Relaxed structures: Cmcm ScSi(010) on P-6m2 WC(10-11)

3 cells of ScSi(010) on 4 of WC(10-11), with [100] along [11-2-3]; the film is strained by +1.9% and −1.3% in the plane and −0.1% along its normal. The learned potential PET-MAD placed the film on the substrate, for up to three pairs of terminations. DFT then relaxed up to 6 Å on each side of the interface, with the rest of the substrate held and the rest of the film rigid, and the same atoms of each slab alone.

The interface (28 C, 18 Sc, 18 Si and 28 W atoms), relaxed in r2SCAN+rVV10:
92
Lattice="-1.4525 3.7887 0 -10.1672 -3.7887 0 0 0 40.32" pbc="T T F"
C -10.17 -0.844 7.108
C -7.265 -0.844 7.108
C -4.36 -0.844 7.108
C -2.908 2.945 7.108
W -8.713 -2.392 7.394
W -7.26 1.397 7.394
W -4.355 1.397 7.394
W -1.45 1.397 7.394
C -10.168 -2.931 8.951
C -8.715 0.858 8.951
C -5.81 0.858 8.951
C -2.905 0.858 8.951
W -10.168 -0.765 9.243
W -7.263 -0.765 9.243
W -4.358 -0.765 9.243
W -2.906 3.023 9.243
C -8.716 -1.276 10.846
C -5.811 -1.276 10.846
C -4.359 2.513 10.846
C -1.454 2.513 10.846
W -10.167 -2.887 11.15
W -8.715 0.901 11.15
W -5.81 0.901 11.15
W -2.905 0.901 11.15
C -10.167 0.393 12.729
C -7.262 0.393 12.729
C -4.357 0.393 12.729
C -1.452 0.393 12.729
W -8.715 -1.223 13.043
W -5.81 -1.223 13.043
W -4.357 2.566 13.043
W -1.453 2.566 13.043
C -10.157 -1.73 14.616
C -7.259 -1.733 14.641
C -5.824 2.061 14.618
C -2.913 2.065 14.589
W -10.157 0.443 14.924
W -7.268 0.438 14.942
W -4.378 0.451 14.911
W -1.453 0.459 14.897
C -2.927 -0.037 16.442
C -8.701 -0.075 16.537
C -5.825 -0.051 16.526
C -1.448 3.735 16.455
W -2.933 2.141 16.75
W -10.146 -1.688 16.809
W -5.832 2.123 16.83
W -7.256 -1.709 16.879
C -1.473 1.621 18.245
C -4.359 1.751 18.386
C -8.721 -2.297 18.457
W -2.964 0.096 18.542
C -7.245 1.629 18.483
W -1.578 3.738 18.601
W -8.683 -0.109 18.736
W -5.742 0.048 18.69
Si -1.361 1.612 20.207
Sc -5.789 -2.113 20.807
Sc -3.777 2.718 20.832
Sc -9.008 -3.155 20.878
Si -4.821 0.302 21.277
Si -8.205 -0.711 21.373
Si -9.943 -1.456 22.893
Si -3.014 0.992 22.855
Si -6.479 -0.192 22.966
Sc -7.491 -2.706 23.539
Sc -4.022 -1.492 23.492
Sc -0.69 -0.243 23.535
Sc -9.91 -1.494 25.694
Sc -6.521 -0.231 25.694
Sc -3.132 1.032 25.694
Si -7.489 -2.757 26.262
Si -4.1 -1.494 26.262
Si -0.711 -0.231 26.262
Si -9.184 -3.388 27.866
Si -5.795 -2.125 27.866
Si -2.406 -0.862 27.866
Sc -8.216 -0.862 28.434
Sc -4.827 0.401 28.434
Sc -1.438 1.663 28.434
Sc -9.188 -3.389 30.598
Sc -5.799 -2.126 30.598
Sc -2.41 -0.863 30.598
Si -8.22 -0.862 31.185
Si -4.831 0.401 31.185
Si -1.442 1.664 31.185
Si -9.914 -1.492 32.787
Si -6.525 -0.229 32.787
Si -3.136 1.034 32.787
Sc -7.495 -2.754 33.212
Sc -4.105 -1.491 33.212
Sc -0.716 -0.228 33.212

The strained slab of Cmcm ScSi(010) alone (18 Sc and 18 Si atoms), relaxed in r2SCAN+rVV10:
36
Lattice="-1.4525 3.7887 0 -10.1672 -3.7887 0 0 0 25.6" pbc="T T F"
Sc -9.287 -3.429 6.622
Sc -5.898 -2.166 6.622
Sc -2.509 -0.903 6.622
Si -8.319 -0.903 7.007
Si -4.93 0.36 7.007
Si -1.541 1.623 7.007
Si -10.013 -1.535 8.663
Si -6.624 -0.272 8.663
Si -3.235 0.991 8.663
Sc -7.592 -2.798 9.222
Sc -4.203 -1.535 9.222
Sc -0.814 -0.272 9.222
Sc -10.012 -1.535 11.431
Sc -6.623 -0.272 11.431
Sc -3.234 0.991 11.431
Si -7.591 -2.798 11.999
Si -4.202 -1.535 11.999
Si -0.813 -0.273 11.999
Si -9.286 -3.429 13.603
Si -5.897 -2.167 13.603
Si -2.508 -0.904 13.603
Sc -8.318 -0.904 14.171
Sc -4.929 0.359 14.171
Sc -1.54 1.622 14.171
Sc -9.29 -3.43 16.335
Sc -5.901 -2.167 16.335
Sc -2.512 -0.904 16.335
Si -8.323 -0.903 16.922
Si -4.934 0.36 16.922
Si -1.544 1.623 16.922
Si -10.016 -1.533 18.524
Si -6.627 -0.27 18.524
Si -3.238 0.993 18.524
Sc -7.597 -2.795 18.949
Sc -4.208 -1.532 18.949
Sc -0.819 -0.27 18.949
